Relaxed structures from a DFT study of a free-standing (100) film of 6 cation layers cut from antipolar orthorhombic (Pbca) ZrO2; indexed on a 10.1 × 5.3 × 5.1 Å cell, 2×1 cell, bare

They can include metastable forms, forms that only their symmetry keeps from distorting, and reference structures, such as a clean host or a free molecule. Many lattices were held, and may come from another functional. Learned potentials proposed many of the starting structures, and made any amorphous part.

A film (48 O and 24 Zr atoms), relaxed in r2SCAN+rVV10:
72
Lattice="10.1706 0 0 0 5.2627 0 0 0 29.1" pbc="T T F"
O 7.605 1.841 7.038
O 4.744 1.887 7.006
O 2.484 4.108 7.209
O 9.828 4.201 7.357
Zr 6.095 0.918 8.001
Zr 8.842 2.756 8.249
Zr 3.741 3.031 8.264
Zr 1.204 4.955 8.424
O 4.923 4.659 8.87
O 2.579 1.346 9.15
O 10.15 1.349 9.135
O 7.566 1.191 9.501
O 7.627 3.848 9.53
O 5.156 1.997 9.58
O 0.028 3.867 9.841
O 2.549 4.005 9.863
Zr 8.866 0.063 10.602
Zr 3.923 0.317 10.587
Zr 1.272 2.403 10.66
Zr 6.712 2.57 10.889
O 0.609 0.623 11.578
O 5.735 0.647 11.644
O 3.096 1.928 11.643
O 8.389 1.767 11.771
O 8.053 4.315 12.212
O 0.663 3.28 12.446
O 5.593 3.311 12.399
O 3.221 4.641 12.417
Zr 3.776 2.828 13.344
Zr 1.319 5.094 13.318
Zr 6.326 5.074 13.394
Zr 8.978 2.792 13.46
O 0.007 1.25 14.332
O 7.62 1.349 14.317
O 2.52 1.39 14.348
O 5.059 1.271 14.356
O 7.657 3.903 14.744
O 2.539 3.881 14.768
O 0.026 4.021 14.753
O 5.096 3.98 14.784
Zr 3.738 0.161 15.64
Zr 6.39 2.443 15.706
Zr 8.94 0.197 15.757
Zr 1.226 2.463 15.783
O 1.883 0.65 16.654
O 7.124 0.68 16.701
O 9.495 2.011 16.682
O 4.663 1.685 16.887
O 4.327 4.399 17.33
O 1.937 3.255 17.522
O 6.981 3.28 17.456
O 9.621 4.56 17.457
Zr 6.005 5.201 18.211
Zr 1.274 5.035 18.44
Zr 3.851 2.695 18.498
Zr 8.793 2.949 18.514
O 10.168 1.375 19.236
O 2.518 1.237 19.26
O 7.561 4.629 19.52
O 5.09 1.217 19.568
O 5.15 3.823 19.6
O 2.566 3.982 19.965
O 10.138 3.978 19.95
O 7.793 2.029 20.231
Zr 1.342 2.325 20.676
Zr 8.977 0.401 20.836
Zr 3.875 0.127 20.85
Zr 6.622 3.551 21.099
O 2.89 1.573 21.743
O 0.064 1.477 21.891
O 5.114 4.478 22.062
O 7.975 4.519 22.094

A film (48 O and 24 Zr atoms), relaxed in r2SCAN+rVV10:
72
Lattice="10.1706 0 0 0 5.2627 0 0 0 28.8" pbc="T T F"
O 2.5 1.254 6.978
O 7.586 3.828 7.093
O 4.74 3.878 7.141
O 0.244 3.931 7.158
Zr 3.694 2.468 8.04
Zr 1.369 0.015 8.069
Zr 8.998 3.023 8.243
Zr 6.251 4.761 8.181
O 5.082 1.22 8.93
O 7.654 1.224 9.033
O 0.075 1.41 8.973
O 2.507 3.775 9.15
O 2.54 1.08 9.481
O 7.612 3.934 9.63
O 5.081 3.787 9.669
O 10.159 3.979 9.741
Zr 8.901 0.223 10.496
Zr 6.371 2.366 10.489
Zr 3.898 0.054 10.558
Zr 1.344 2.474 10.555
O 5.732 0.626 11.44
O 0.575 0.749 11.5
O 3.256 1.983 11.533
O 8.237 1.977 11.475
O 3.091 4.543 12.198
O 0.657 3.294 12.328
O 5.757 3.274 12.279
O 8.291 4.616 12.275
Zr 8.909 2.818 13.218
Zr 6.396 5.044 13.23
Zr 1.251 5.101 13.226
Zr 3.842 2.776 13.266
O 5.082 1.223 14.152
O 10.143 1.269 14.186
O 2.527 1.35 14.192
O 7.613 1.374 14.181
O 2.555 3.91 14.608
O 7.64 3.886 14.62
O 0.001 4.037 14.649
O 5.11 3.991 14.614
Zr 1.24 2.484 15.534
Zr 3.831 0.159 15.574
Zr 8.857 0.216 15.571
Zr 6.344 2.442 15.582
O 6.962 0.644 16.526
O 4.425 1.966 16.472
O 9.496 1.986 16.521
O 1.992 0.717 16.602
O 1.826 3.277 17.267
O 7.015 3.283 17.325
O 4.507 4.511 17.301
O 9.521 4.634 17.36
Zr 3.738 2.786 18.245
Zr 1.184 5.206 18.243
Zr 8.882 2.894 18.311
Zr 6.351 5.037 18.304
O 5.093 1.281 19.059
O 0 1.473 19.132
O 7.64 1.326 19.17
O 2.542 4.18 19.319
O 2.574 1.484 19.65
O 5.007 3.85 19.827
O 7.598 4.037 19.767
O 0 4.04 19.87
Zr 9.001 0.5 20.619
Zr 6.254 2.237 20.556
Zr 3.712 5.245 20.731
Zr 1.387 2.791 20.76
O 4.839 1.328 21.642
O 0.342 1.382 21.659
O 7.667 1.435 21.707
O 2.582 4.005 21.822

A film (48 O and 24 Zr atoms), relaxed in r2SCAN+rVV10:
72
Lattice="10.1706 0 0 0 5.2627 0 0 0 29" pbc="T T F"
O 4.73 1.886 7.008
O 7.594 1.86 7.05
O 2.47 4.114 7.219
O 9.816 4.21 7.385
Zr 6.086 0.922 8.003
Zr 8.835 2.756 8.27
Zr 3.73 3.034 8.267
Zr 1.198 4.957 8.446
O 4.915 4.661 8.867
O 2.571 1.347 9.166
O 10.146 1.352 9.157
O 7.563 1.191 9.505
O 5.148 2.001 9.579
O 7.623 3.849 9.551
O 0.024 3.867 9.869
O 2.545 4.001 9.87
Zr 8.863 0.068 10.616
Zr 3.915 0.314 10.595
Zr 1.273 2.404 10.685
Zr 6.696 2.565 10.889
O 0.608 0.622 11.593
O 5.737 0.634 11.625
O 3.095 1.923 11.664
O 8.376 1.772 11.786
O 8.064 4.327 12.234
O 5.589 3.305 12.404
O 3.215 4.631 12.41
O 0.668 3.272 12.488
Zr 1.333 5.101 13.334
Zr 3.774 2.829 13.37
Zr 6.314 5.073 13.385
Zr 8.961 2.797 13.47
O 10.159 1.236 14.335
O 5.066 1.256 14.32
O 7.606 1.359 14.338
O 2.525 1.368 14.372
O 2.547 3.913 14.78
O 7.636 3.9 14.751
O 0.008 4.032 14.797
O 5.092 3.991 14.776
Zr 3.828 0.173 15.731
Zr 8.855 0.202 15.731
Zr 6.329 2.447 15.732
Zr 1.248 2.479 15.708
O 6.96 0.648 16.684
O 4.435 1.964 16.654
O 9.485 1.991 16.658
O 1.997 0.723 16.778
O 1.827 3.28 17.437
O 7.018 3.291 17.472
O 4.504 4.513 17.464
O 9.526 4.634 17.516
Zr 3.74 2.789 18.415
Zr 1.188 5.204 18.412
Zr 8.875 2.895 18.464
Zr 6.346 5.041 18.456
O 5.089 1.279 19.232
O 7.636 1.332 19.327
O 10.167 1.474 19.282
O 2.543 4.181 19.491
O 2.572 1.486 19.821
O 7.599 4.04 19.916
O 5.007 3.851 19.993
O 10.17 4.042 20.032
Zr 6.253 2.237 20.72
Zr 8.999 0.502 20.773
Zr 1.387 2.797 20.928
Zr 3.715 5.248 20.901
O 4.842 1.329 21.813
O 0.339 1.382 21.816
O 7.668 1.433 21.866
O 2.583 4.007 21.992

A film (48 O and 24 Zr atoms), relaxed in r2SCAN+rVV10:
72
Lattice="10.1706 0 0 0 5.2627 0 0 0 28.8" pbc="T T F"
O 10.122 1.375 6.976
O 2.194 4.015 7.142
O 5.037 4.063 7.095
O 7.864 3.962 7.15
Zr 1.146 0.162 8.037
Zr 8.988 2.616 8.065
Zr 3.704 3.13 8.183
Zr 6.452 4.866 8.243
O 2.535 1.406 8.936
O 7.696 1.217 8.973
O 5.104 1.407 9.035
O 10.129 4.12 9.141
O 10.159 1.555 9.478
O 5.066 3.957 9.633
O 7.615 3.903 9.731
O 2.537 4.098 9.673
Zr 8.967 0.153 10.548
Zr 3.825 0.262 10.491
Zr 6.353 2.407 10.502
Zr 1.353 2.568 10.556
O 0.718 0.626 11.513
O 5.693 0.648 11.468
O 8.194 1.872 11.507
O 3.184 1.996 11.455
O 0.544 3.329 12.199
O 5.745 3.273 12.286
O 3.214 4.613 12.287
O 8.282 4.586 12.309
Zr 3.846 2.846 13.241
Zr 8.871 2.788 13.233
Zr 6.374 5.085 13.216
Zr 1.295 5.097 13.25
O 5.065 1.257 14.169
O 7.607 1.345 14.205
O 10.159 1.252 14.165
O 2.524 1.394 14.169
O 2.554 3.888 14.63
O 7.63 3.884 14.634
O 0.012 3.977 14.595
O 5.094 4.026 14.631
Zr 6.323 2.465 15.549
Zr 3.772 0.214 15.558
Zr 8.918 0.157 15.567
Zr 1.244 2.454 15.584
O 1.873 0.642 16.514
O 4.403 1.982 16.511
O 9.506 1.955 16.489
O 7.075 0.699 16.601
O 1.926 3.28 17.331
O 6.9 3.257 17.287
O 9.594 4.503 17.293
O 4.434 4.628 17.345
Zr 6.265 5.198 18.244
Zr 8.822 2.784 18.252
Zr 3.794 2.893 18.308
Zr 1.264 5.038 18.297
O 0.004 1.273 19.067
O 5.081 1.467 19.125
O 2.552 1.327 19.167
O 7.629 4.186 19.322
O 7.66 1.488 19.659
O 10.092 3.849 19.828
O 2.514 4.038 19.763
O 5.083 4.037 19.864
Zr 3.913 0.498 20.616
Zr 1.167 2.235 20.557
Zr 8.8 5.246 20.735
Zr 6.472 2.793 20.762
O 9.924 1.33 21.648
O 2.58 1.432 21.706
O 5.424 1.383 21.656
O 7.666 4.006 21.824
